Relaxed structures from a DFT study of AlEt3 adsorbed on hydroxylated hexagonal La2O3(0001), with 10.0 OH per nm²

They can include metastable forms and reference structures, such as a clean host or a free molecule. Learned potentials proposed many of the starting structures, and made any amorphous part.

A slab (AlC6H27La36O60), relaxed in r2SCAN+rVV10 with the first 45 atoms held:
130
Lattice="11.7859 0 0 -5.893 10.2069 0 0 0 33" pbc="T T F"
O 1.963 1.134 5
O 5.891 1.134 5
O 9.82 1.134 5
O -0.001 4.536 5
O 3.927 4.536 5
O 7.856 4.536 5
O -1.966 7.938 5
O 1.963 7.938 5
O 5.891 7.938 5
La -0.001 2.267 5.603
La 3.928 2.267 5.603
La 7.856 2.267 5.603
La -1.965 5.67 5.603
La 1.963 5.67 5.603
La 5.892 5.67 5.603
La -3.93 9.072 5.603
La -0.001 9.072 5.603
La 3.928 9.072 5.603
O 3.926 0 7.106
O 7.855 0 7.106
O 11.784 0 7.106
O 1.962 3.402 7.106
O 5.891 3.402 7.106
O 9.82 3.402 7.106
O -0.002 6.805 7.106
O 3.926 6.805 7.106
O 7.855 6.805 7.106
La 1.96 1.131 8.585
La 5.888 1.131 8.585
La 9.817 1.131 8.585
La -0.005 4.533 8.585
La 3.924 4.533 8.585
La 7.853 4.533 8.585
La -1.969 7.936 8.585
La 1.96 7.936 8.585
La 5.888 7.936 8.585
O -0.004 2.265 9.241
O 3.924 2.265 9.241
O 7.853 2.265 9.241
O -1.968 5.668 9.241
O 1.96 5.668 9.241
O 5.889 5.668 9.241
O -3.933 9.07 9.241
O -0.004 9.07 9.241
O 3.924 9.07 9.241
O 5.892 1.043 11.022
O 1.892 1.169 11.04
O 9.881 1.167 11.043
O 5.89 7.932 10.954
O 3.989 4.571 11.089
O 7.793 4.569 11.089
O -1.933 7.899 11.129
O 1.917 7.899 11.127
O -0.004 4.561 11.267
La 3.911 2.221 11.676
La 7.868 2.223 11.677
La -2.059 5.639 11.75
La 2.053 5.642 11.744
La 5.889 5.783 11.73
La -0.008 9.067 11.666
La -0.004 2.239 11.806
La -3.993 9.098 11.752
La 3.98 9.092 11.751
O 5.89 2.792 13.198
O 5.866 9.859 13.195
O 2.526 3.237 13.322
O 9.262 3.227 13.319
O -4.041 7.236 13.319
O 4.041 7.189 13.289
O 3.657 0.239 13.421
O 8.129 0.207 13.456
H 5.9 3.669 13.667
O -0.006 8.703 14.036
O -1.709 5.849 14.121
O 1.696 5.868 14.117
O 5.911 5.187 14.224
O 0.021 2.336 14.338
La 5.891 0.817 14.713
La 5.881 7.811 14.741
La 2.072 1.391 14.813
La 9.759 1.377 14.795
La 3.71 4.678 14.811
La 8.094 4.647 14.852
La -2.072 8.005 14.923
La 2.054 8 14.927
La 0.002 4.627 15.122
O 7.535 2.337 15.717
O 4.288 2.412 15.706
O -4.272 9.421 15.814
O 4.139 9.37 15.788
O 3.911 6.601 16.23
O -1.87 3.652 16.331
O 7.91 6.645 16.265
O -0.017 6.878 16.257
O 1.882 3.601 16.364
O -1.348 9.769 16.475
H 7.636 2.197 16.666
H 4.218 2.379 16.665
H -4.092 9.152 16.72
H 4.075 9.192 16.734
O 1.287 9.665 16.727
H 0.319 9.475 16.827
H 9.748 3.371 17.235
H 7.918 6.595 17.225
H 3.857 6.729 17.182
H -0.026 7.085 17.196
H 2.03 3.639 17.313
H -1.629 10.146 17.312
H 9.854 1.282 17.687
H 5.554 1.663 18.107
H 1.884 6.628 18.085
H 8.538 2.239 18.36
Al 1.947 9.916 18.428
C 9.089 1.291 18.479
H 3.917 8.131 18.571
C 2.144 6.979 19.09
C 2.942 8.292 19.06
C 5.606 1.475 19.189
H -0.458 9.523 19.277
C 6.189 0.087 19.494
H 4.6 1.641 19.597
H 6.242 2.267 19.595
H 2.67 6.156 19.589
H 1.198 7.115 19.625
C 9.816 1.34 19.834
H 10.45 0.461 19.969
H 10.453 2.222 19.957
H 3.225 8.541 20.093
H 6.364 0.005 20.574
H 9.103 1.342 20.663

A slab (AlC6H27La36O60), relaxed in r2SCAN+rVV10 with the first 45 atoms held:
130
Lattice="11.7859 0 0 -5.893 10.2069 0 0 0 33" pbc="T T F"
O 1.963 1.134 5
O 5.891 1.134 5
O 9.82 1.134 5
O -0.001 4.536 5
O 3.927 4.536 5
O 7.856 4.536 5
O -1.966 7.938 5
O 1.963 7.938 5
O 5.891 7.938 5
La -0.001 2.267 5.603
La 3.928 2.267 5.603
La 7.856 2.267 5.603
La -1.965 5.67 5.603
La 1.963 5.67 5.603
La 5.892 5.67 5.603
La -3.93 9.072 5.603
La -0.001 9.072 5.603
La 3.928 9.072 5.603
O 3.926 0 7.106
O 7.855 0 7.106
O 11.784 0 7.106
O 1.962 3.402 7.106
O 5.891 3.402 7.106
O 9.82 3.402 7.106
O -0.002 6.805 7.106
O 3.926 6.805 7.106
O 7.855 6.805 7.106
La 1.96 1.131 8.585
La 5.888 1.131 8.585
La 9.817 1.131 8.585
La -0.005 4.533 8.585
La 3.924 4.533 8.585
La 7.853 4.533 8.585
La -1.969 7.936 8.585
La 1.96 7.936 8.585
La 5.888 7.936 8.585
O -0.004 2.265 9.241
O 3.924 2.265 9.241
O 7.853 2.265 9.241
O -1.968 5.668 9.241
O 1.96 5.668 9.241
O 5.889 5.668 9.241
O -3.933 9.07 9.241
O -0.004 9.07 9.241
O 3.924 9.07 9.241
O 5.889 1.044 11.024
O 1.892 1.166 11.038
O 9.882 1.169 11.044
O 5.89 7.931 10.953
O 3.985 4.57 11.091
O 7.79 4.568 11.087
O -1.927 7.897 11.125
O 1.923 7.905 11.127
O -0.004 4.56 11.271
La 3.906 2.22 11.675
La 7.867 2.224 11.681
La -2.061 5.64 11.748
La 2.051 5.646 11.742
La 5.888 5.782 11.729
La -0.006 9.068 11.665
La -0.003 2.236 11.809
La -3.988 9.093 11.751
La 3.987 9.097 11.751
O 5.875 2.798 13.195
O 5.908 9.853 13.19
O 2.502 3.226 13.32
O 9.249 3.238 13.328
O -4.041 7.208 13.312
O 4.045 7.207 13.287
O 3.655 0.227 13.425
O 8.126 0.233 13.461
H 5.894 3.673 13.667
O 0.006 8.707 14.035
O -1.694 5.864 14.112
O 1.711 5.863 14.115
O 5.896 5.19 14.226
O -0.012 2.328 14.342
La 5.886 0.821 14.708
La 5.886 7.811 14.734
La 2.039 1.375 14.799
La 9.72 1.402 14.831
La 3.704 4.659 14.818
La 8.088 4.678 14.839
La -2.054 8.011 14.93
La 2.066 7.998 14.928
La 0.006 4.627 15.103
O 4.255 2.381 15.706
O 7.497 2.381 15.717
O -4.244 9.412 15.827
O 4.146 9.366 15.76
O 3.916 6.595 16.222
O -1.886 3.676 16.323
O 7.92 6.653 16.276
O 0.008 6.872 16.255
O 1.866 3.593 16.361
O -1.277 9.743 16.492
H 7.595 2.25 16.668
H 4.188 2.361 16.666
H -4.111 9.115 16.732
H 4.101 9.181 16.706
O 1.357 9.698 16.718
H 0.387 9.523 16.842
H 7.925 6.59 17.235
H 3.861 6.713 17.175
H -0.01 7.101 17.189
H 10.948 1.076 17.334
H -1.983 3.493 17.261
H 1.995 3.605 17.313
H -1.624 10.134 17.297
H 5.591 1.655 18.068
H 1.916 6.668 18.131
H 8.779 2.273 18.211
C 10.67 1.201 18.388
Al 2.034 9.949 18.415
H 3.996 8.141 18.511
C 9.159 1.328 18.626
H -0.538 2.058 18.754
H 11.061 0.313 18.894
C 3.042 8.328 19.032
C 2.227 7.029 19.119
C 5.691 1.5 19.151
H -0.387 9.55 19.264
C 6.267 0.11 19.468
H 6.355 2.293 19.506
H 4.706 1.691 19.597
H 2.761 6.203 19.605
H 9.019 1.476 19.709
H 1.308 7.187 19.692
H 3.369 8.6 20.048
H 6.451 0.042 20.547

A slab (AlC6H27La36O60), relaxed in r2SCAN+rVV10 with the first 45 atoms held:
130
Lattice="11.7859 0 0 -5.893 10.2069 0 0 0 33" pbc="T T F"
O 1.963 1.134 5
O 5.891 1.134 5
O 9.82 1.134 5
O -0.001 4.536 5
O 3.927 4.536 5
O 7.856 4.536 5
O -1.966 7.938 5
O 1.963 7.938 5
O 5.891 7.938 5
La -0.001 2.267 5.603
La 3.928 2.267 5.603
La 7.856 2.267 5.603
La -1.965 5.67 5.603
La 1.963 5.67 5.603
La 5.892 5.67 5.603
La -3.93 9.072 5.603
La -0.001 9.072 5.603
La 3.928 9.072 5.603
O 3.926 0 7.106
O 7.855 0 7.106
O 11.784 0 7.106
O 1.962 3.402 7.106
O 5.891 3.402 7.106
O 9.82 3.402 7.106
O -0.002 6.805 7.106
O 3.926 6.805 7.106
O 7.855 6.805 7.106
La 1.96 1.131 8.585
La 5.888 1.131 8.585
La 9.817 1.131 8.585
La -0.005 4.533 8.585
La 3.924 4.533 8.585
La 7.853 4.533 8.585
La -1.969 7.936 8.585
La 1.96 7.936 8.585
La 5.888 7.936 8.585
O -0.004 2.265 9.241
O 3.924 2.265 9.241
O 7.853 2.265 9.241
O -1.968 5.668 9.241
O 1.96 5.668 9.241
O 5.889 5.668 9.241
O -3.933 9.07 9.241
O -0.004 9.07 9.241
O 3.924 9.07 9.241
O 5.885 1.045 11.019
O 1.897 1.167 11.035
O 9.881 1.169 11.047
O 5.888 7.93 10.956
O 3.983 4.571 11.086
O 7.79 4.574 11.083
O -1.923 7.891 11.128
O 1.927 7.902 11.136
O -0.007 4.562 11.262
La 3.909 2.223 11.672
La 7.858 2.226 11.675
La 2.049 5.638 11.747
La 5.886 5.78 11.731
La -0.004 9.069 11.665
La 3.991 9.097 11.749
La 0.001 2.238 11.797
La -2.062 5.637 11.76
La -3.982 9.091 11.751
O 5.872 2.805 13.192
O 5.935 9.88 13.177
O 2.516 3.226 13.319
O 9.221 3.252 13.329
O -4.047 7.201 13.313
O 4.043 7.198 13.289
O 3.656 0.221 13.424
O 8.095 0.246 13.425
H 5.885 3.675 13.672
O 0.001 8.697 14.034
O 1.699 5.838 14.127
O -1.706 5.854 14.143
O 5.885 5.19 14.249
O -0.025 2.363 14.326
La 5.883 0.815 14.698
La 5.892 7.801 14.738
La 2.013 1.368 14.766
La 9.712 1.41 14.795
La 3.692 4.652 14.838
La 8.074 4.669 14.858
La 2.07 7.989 14.902
La -2.045 8.007 14.957
La -0.008 4.634 15.159
O 4.146 9.358 15.631
O 4.23 2.352 15.693
O 7.494 2.363 15.717
O -4.208 9.408 15.833
O 3.881 6.606 16.255
O 7.907 6.645 16.29
O 0.004 6.879 16.274
O -1.894 3.607 16.361
O 1.864 3.57 16.374
O -1.186 9.722 16.521
H 4.039 9.28 16.592
H 7.557 2.235 16.672
H 4.134 2.356 16.651
O 1.458 9.683 16.727
H -4.14 9.127 16.75
H 0.486 9.52 16.858
H 7.9 6.596 17.25
H 3.82 6.726 17.208
H 0.008 7.166 17.192
H 11.132 0.88 17.296
H 9.724 3.445 17.294
H 1.968 3.564 17.33
H -1.6 10.146 17.276
H 5.652 1.868 17.917
H 1.86 6.796 18.275
H 4.604 8.832 18.317
C 10.943 0.745 18.369
Al 2.115 9.947 18.433
H 8.07 2.406 18.518
H 10.514 1.681 18.739
C 4.123 9.763 18.656
H 0.147 0.647 18.831
C 7.511 1.597 19.02
C 6.009 1.905 18.952
H 0.16 8.442 19.235
C 1.876 7.124 19.322
H 5.735 2.889 19.351
H 5.433 1.159 19.51
C 1.228 8.508 19.498
H 2.926 7.139 19.632
H 4.099 9.625 19.751
H 1.389 6.332 19.902
H 7.841 1.68 20.066
H 1.232 8.764 20.565

A slab (AlC6H27La36O60), relaxed in r2SCAN+rVV10 with the first 45 atoms held:
130
Lattice="11.7859 0 0 -5.893 10.2069 0 0 0 33" pbc="T T F"
O 1.963 1.134 5
O 5.891 1.134 5
O 9.82 1.134 5
O -0.001 4.536 5
O 3.927 4.536 5
O 7.856 4.536 5
O -1.966 7.938 5
O 1.963 7.938 5
O 5.891 7.938 5
La -0.001 2.267 5.603
La 3.928 2.267 5.603
La 7.856 2.267 5.603
La -1.965 5.67 5.603
La 1.963 5.67 5.603
La 5.892 5.67 5.603
La -3.93 9.072 5.603
La -0.001 9.072 5.603
La 3.928 9.072 5.603
O 3.926 0 7.106
O 7.855 0 7.106
O 11.784 0 7.106
O 1.962 3.402 7.106
O 5.891 3.402 7.106
O 9.82 3.402 7.106
O -0.002 6.805 7.106
O 3.926 6.805 7.106
O 7.855 6.805 7.106
La 1.96 1.131 8.585
La 5.888 1.131 8.585
La 9.817 1.131 8.585
La -0.005 4.533 8.585
La 3.924 4.533 8.585
La 7.853 4.533 8.585
La -1.969 7.936 8.585
La 1.96 7.936 8.585
La 5.888 7.936 8.585
O -0.004 2.265 9.241
O 3.924 2.265 9.241
O 7.853 2.265 9.241
O -1.968 5.668 9.241
O 1.96 5.668 9.241
O 5.889 5.668 9.241
O -3.933 9.07 9.241
O -0.004 9.07 9.241
O 3.924 9.07 9.241
O 5.892 1.042 11.024
O 1.891 1.168 11.039
O 9.882 1.167 11.043
O 5.891 7.931 10.954
O 3.988 4.571 11.088
O 7.796 4.572 11.088
O -1.933 7.898 11.131
O 1.917 7.899 11.124
O -0.005 4.561 11.265
La 3.91 2.221 11.673
La 7.869 2.225 11.676
La 2.053 5.644 11.744
La 5.888 5.782 11.728
La -0.007 9.066 11.666
La -0.003 2.24 11.806
La -2.057 5.638 11.753
La -3.994 9.099 11.75
La 3.978 9.091 11.751
O 5.887 2.8 13.191
O 5.858 9.858 13.195
O 2.525 3.233 13.319
O 9.262 3.231 13.32
O -4.033 7.244 13.326
O 4.043 7.179 13.279
O 3.656 0.232 13.418
O 8.124 0.216 13.45
H 5.906 3.675 13.664
O -0.006 8.697 14.037
O -1.702 5.85 14.132
O 1.695 5.864 14.117
O 5.921 5.191 14.223
O 0.022 2.338 14.338
La 5.893 0.821 14.7
La 5.875 7.808 14.739
La 2.074 1.39 14.814
La 9.759 1.375 14.789
La 3.715 4.678 14.803
La 8.1 4.65 14.86
La -2.08 8.011 14.911
La 2.045 7.99 14.945
La 0.008 4.625 15.132
O 7.538 2.345 15.712
O 4.295 2.414 15.697
O -4.294 9.425 15.813
O 4.122 9.362 15.789
O 3.921 6.585 16.227
O -1.864 3.643 16.339
O 7.919 6.652 16.268
O 0.041 6.875 16.28
O 1.886 3.586 16.361
O -1.381 9.77 16.47
H 7.63 2.195 16.661
H 4.229 2.38 16.657
H -4.091 9.151 16.713
H 4.087 9.209 16.74
O 1.245 9.718 16.69
H 0.28 9.504 16.797
H 9.755 3.356 17.241
H 7.919 6.608 17.229
H 3.843 6.753 17.172
H 0.021 7.089 17.218
H 2.053 3.615 17.306
H -1.645 10.146 17.313
H 9.869 1.221 17.67
H 5.552 1.681 18.075
H 2.331 7.343 18.34
H 8.597 2.194 18.399
Al 1.912 9.904 18.394
C 9.117 1.225 18.475
H 3.867 8.152 18.627
C 2.798 8.169 18.9
C 5.618 1.515 19.16
H -0.479 9.566 19.298
C 6.184 0.124 19.484
H 6.271 2.305 19.541
H 4.621 1.703 19.579
C 9.866 1.193 19.817
H 10.444 0.27 19.921
H 10.563 2.027 19.951
C 2.684 7.859 20.402
H 6.377 0.063 20.561
H 9.168 1.221 20.659
H 3.158 6.914 20.689
H 1.637 7.802 20.709
H 3.142 8.645 21.008

The free adsorbate (AlC6H15), relaxed in r2SCAN+rVV10:
22
AlC6H15
Al 0.176 -0.161 -0.354
C -2.232 1.555 0.006
C -1.715 0.114 0.097
H -3.283 1.643 0.294
H -1.664 2.228 0.652
H -2.143 1.949 -1.009
H -2.326 -0.546 -0.534
H -1.877 -0.277 1.112
C 1.811 1.956 0.723
C 1.346 1.391 -0.634
H 2.382 1.219 1.295
H 2.454 2.834 0.61
H 0.967 2.261 1.348
H 0.824 2.18 -1.188
H 2.222 1.129 -1.236
C -0.047 -3.11 0.008
C 0.912 -1.981 -0.39
H -0.424 -2.977 1.025
H -0.922 -3.143 -0.647
H 0.424 -4.096 -0.035
H 1.311 -2.167 -1.396
H 1.803 -2.001 0.252
